Relaxed crystal structures

NbS3 (P-1), relaxed in r2SCAN+rVV10:
{"group": "P-1", "cell": {"a": 4.995, "b": 6.755, "c": 9.184, "alpha": 90.07, "beta": 97.19, "gamma": 90.02}, "sites": [["Nb", "2i", 0.2137, 0.0973, 0.3447], ["Nb", "2i", 0.2166, 0.6492, 0.3537], ["S", "2i", 0.0244, 0.6229, 0.8127], ["S", "2i", 0.0352, 0.133, 0.837], ["S", "2i", 0.26, 0.3661, 0.544], ["S", "2i", 0.2651, 0.8856, 0.5633], ["S", "2i", 0.3661, 0.8678, 0.1564], ["S", "2i", 0.3779, 0.3764, 0.1857]]}

ZnIn2S4 (R3m), relaxed in r2SCAN+rVV10:
{"group": "R3m", "cell": {"a": 3.875, "c": 73.333}, "sites": [["Zn", "3a", 0, 0, 0], ["Zn", "3a", 0, 0, 0.1668], ["In", "3a", 0, 0, 0.2814], ["In", "3a", 0, 0, 0.448], ["In", "3a", 0, 0, 0.5606], ["In", "3a", 0, 0, 0.7272], ["S", "3a", 0, 0, 0.0461], ["S", "3a", 0, 0, 0.1317], ["S", "3a", 0, 0, 0.2129], ["S", "3a", 0, 0, 0.5071], ["S", "3a", 0, 0, 0.5939], ["S", "3a", 0, 0, 0.6737], ["S", "3a", 0, 0, 0.7605], ["S", "3a", 0, 0, 0.9652]]}

SnS2 (P63mc), relaxed in r2SCAN+rVV10:
{"group": "P6_3mc", "cell": {"a": 3.661, "c": 11.943}, "sites": [["Sn", "2b", "1/3", "2/3", 0], ["S", "2a", 0, 0, 0.1227], ["S", "2b", "1/3", "2/3", 0.3774]]}

As2S3 (P-1), relaxed in r2SCAN+rVV10:
{"group": "P-1", "cell": {"a": 5.759, "b": 8.807, "c": 10.266, "alpha": 77.9, "beta": 76.19, "gamma": 89.85}, "sites": [["As", "2i", 0.0648, 0.1369, 0.3318], ["As", "2i", 0.1881, 0.8271, 0.1626], ["As", "2i", 0.3766, 0.6764, 0.8339], ["As", "2i", 0.3911, 0.3616, 0.6723], ["S", "2i", 0.0543, 0.2759, 0.6262], ["S", "2i", 0.0985, 0.0804, 0.1213], ["S", "2i", 0.2475, 0.4236, 0.881], ["S", "2i", 0.2427, 0.3802, 0.2523], ["S", "2i", 0.311, 0.7761, 0.6228], ["S", "2i", 0.4986, 0.1182, 0.7556]]}
